Relaxed structures: Ir(111) on LiNbO3(11−20) (lithium niobate structure)

The metal film is strained to fit the substrate, and the learned potential PET-MAD placed it. DFT then relaxed the substrate's upper half and the film's two nearest planes, with the rest of the film rigid.

The substrate's slab alone (24 Li, 24 Nb and 72 O atoms), relaxed in r2SCAN+rVV10:
120
Lattice="0.5151 5.4546 0 -22.485 0 0 0 0 28.9239" pbc="T T F"
O -19.623 1.416 5.5
O -12.128 1.416 5.5
O -4.633 1.416 5.5
O -16.111 5.095 5.589
O -8.616 5.095 5.589
O -1.121 5.095 5.589
O -21.806 3.083 5.725
O -14.311 3.083 5.725
O -6.816 3.083 5.725
Li -18.492 0.106 6.216
Li -10.997 0.106 6.216
Li -3.502 0.106 6.216
Li -22.347 0.466 6.167
Li -14.852 0.466 6.167
Li -7.357 0.466 6.167
Nb -20.007 2.871 6.416
Nb -12.512 2.871 6.416
Nb -5.017 2.871 6.416
O -18.064 3.46 6.51
Nb -16.078 3.549 6.498
O -10.569 3.46 6.51
Nb -8.583 3.549 6.498
O -3.074 3.46 6.51
Nb -1.088 3.549 6.498
O -20.3 4.953 7.259
O -12.805 4.953 7.259
O -5.31 4.953 7.259
O -15.871 1.581 7.388
O -8.376 1.581 7.388
O -0.881 1.581 7.388
O -20.409 2.232 8.112
O -12.914 2.232 8.112
O -5.418 2.232 8.112
O -15.577 4.25 8.132
O -8.082 4.25 8.132
O -0.587 4.25 8.132
O -18.355 0.577 8.302
O -10.86 0.577 8.302
O -3.365 0.577 8.302
Nb -20.369 0.254 8.887
Nb -12.874 0.254 8.887
Nb -5.379 0.254 8.887
Nb -16.567 0.672 8.903
Nb -9.072 0.672 8.903
Nb -1.577 0.672 8.903
Li -22.136 2.773 9.07
Li -14.641 2.773 9.07
Li -7.146 2.773 9.07
Li -18.587 2.664 9.195
Li -11.092 2.664 9.195
Li -3.597 2.664 9.195
O -22.077 0.601 9.646
O -14.582 0.601 9.646
O -7.087 0.601 9.646
O -16.722 2.273 9.889
O -9.227 2.273 9.889
O -1.732 2.273 9.889
O -19.308 4.294 9.973
O -11.813 4.294 9.973
O -4.318 4.294 9.973
O -19.589 1.546 10.588
O -12.094 1.546 10.588
O -4.599 1.546 10.588
O -16.503 5.003 10.607
O -9.008 5.003 10.607
O -1.513 5.003 10.607
O -21.793 3.346 10.934
O -14.298 3.346 10.934
O -6.803 3.346 10.934
Li -18.341 5.379 11.334
Li -10.846 5.379 11.334
Li -3.351 5.379 11.334
Li -22.357 0.057 11.469
Li -14.862 0.057 11.469
Li -7.367 0.057 11.469
Nb -16.3 3.413 11.612
Nb -8.805 3.413 11.612
Nb -1.31 3.413 11.612
Nb -20.085 2.976 11.676
Nb -12.59 2.976 11.676
Nb -5.095 2.976 11.676
O -18.089 3.301 12.232
O -10.594 3.301 12.232
O -3.099 3.301 12.232
O -15.83 1.534 12.388
O -8.335 1.534 12.388
O -0.84 1.534 12.388
O -20.122 4.967 12.44
O -12.627 4.967 12.44
O -5.132 4.967 12.44
O -15.631 4.336 13.12
O -8.136 4.336 13.12
O -0.641 4.336 13.12
O -20.555 2.238 13.311
O -13.06 2.238 13.311
O -5.565 2.238 13.311
O -18.303 0.769 14.043
Nb -16.324 0.846 14.03
O -10.808 0.769 14.043
Nb -8.829 0.846 14.03
O -3.313 0.769 14.043
Nb -1.334 0.846 14.03
Nb -20.252 0.163 14.135
Nb -12.757 0.163 14.135
Nb -5.262 0.163 14.135
Li -18.196 2.86 14.345
Li -10.701 2.86 14.345
Li -3.206 2.86 14.345
Li -22.084 3.284 14.377
Li -14.589 3.284 14.377
Li -7.095 3.284 14.377
O -22.073 0.298 14.804
O -14.578 0.298 14.804
O -7.083 0.298 14.804
O -16.314 2.392 14.941
O -8.819 2.392 14.941
O -1.324 2.392 14.941
O -19.317 4.176 15.057
O -11.822 4.176 15.057
O -4.327 4.176 15.057

The strained film alone (72 Ir atoms), relaxed in r2SCAN+rVV10:
72
Lattice="0.5151 5.4546 0 -22.485 0 0 0 0 28.9239" pbc="T T F"
Ir -19.573 0.061 17.439
Ir -2.056 0.364 17.439
Ir -7.024 0.667 17.439
Ir -11.992 0.97 17.439
Ir -16.96 1.274 17.439
Ir -21.928 1.577 17.439
Ir -4.411 1.88 17.439
Ir -9.379 2.183 17.439
Ir -14.347 2.486 17.439
Ir -19.315 2.789 17.439
Ir -1.798 3.092 17.439
Ir -6.766 3.395 17.439
Ir -11.734 3.698 17.439
Ir -16.702 4.001 17.439
Ir -21.671 4.304 17.439
Ir -4.154 4.607 17.439
Ir -9.122 4.91 17.439
Ir -14.09 5.213 17.439
Ir -21.197 0.141 19.567
Ir -3.68 0.444 19.567
Ir -8.648 0.747 19.567
Ir -13.616 1.05 19.567
Ir -18.584 1.353 19.567
Ir -1.067 1.656 19.567
Ir -6.035 1.959 19.567
Ir -11.003 2.262 19.567
Ir -15.971 2.565 19.567
Ir -20.939 2.868 19.567
Ir -3.422 3.171 19.567
Ir -8.39 3.474 19.567
Ir -13.358 3.777 19.567
Ir -18.326 4.08 19.567
Ir -0.81 4.383 19.567
Ir -5.778 4.686 19.567
Ir -10.746 4.989 19.567
Ir -15.714 5.293 19.567
Ir -0.351 0.223 21.696
Ir -5.319 0.526 21.696
Ir -10.287 0.83 21.696
Ir -15.255 1.133 21.696
Ir -20.223 1.436 21.696
Ir -2.706 1.739 21.696
Ir -7.674 2.042 21.696
Ir -12.642 2.345 21.696
Ir -17.61 2.648 21.696
Ir -0.093 2.951 21.696
Ir -5.061 3.254 21.696
Ir -10.029 3.557 21.696
Ir -14.997 3.86 21.696
Ir -19.965 4.163 21.696
Ir -2.448 4.466 21.696
Ir -7.416 4.769 21.696
Ir -12.384 5.072 21.696
Ir -17.352 5.375 21.696
Ir -19.524 0.022 23.909
Ir -2.007 0.325 23.909
Ir -6.975 0.628 23.909
Ir -11.943 0.931 23.909
Ir -16.911 1.234 23.909
Ir -21.879 1.537 23.909
Ir -4.362 1.84 23.909
Ir -9.33 2.143 23.909
Ir -14.298 2.446 23.909
Ir -19.266 2.749 23.909
Ir -1.749 3.052 23.909
Ir -6.717 3.355 23.909
Ir -11.685 3.658 23.909
Ir -16.653 3.961 23.909
Ir -21.621 4.264 23.909
Ir -4.104 4.567 23.909
Ir -9.072 4.87 23.909
Ir -14.04 5.173 23.909
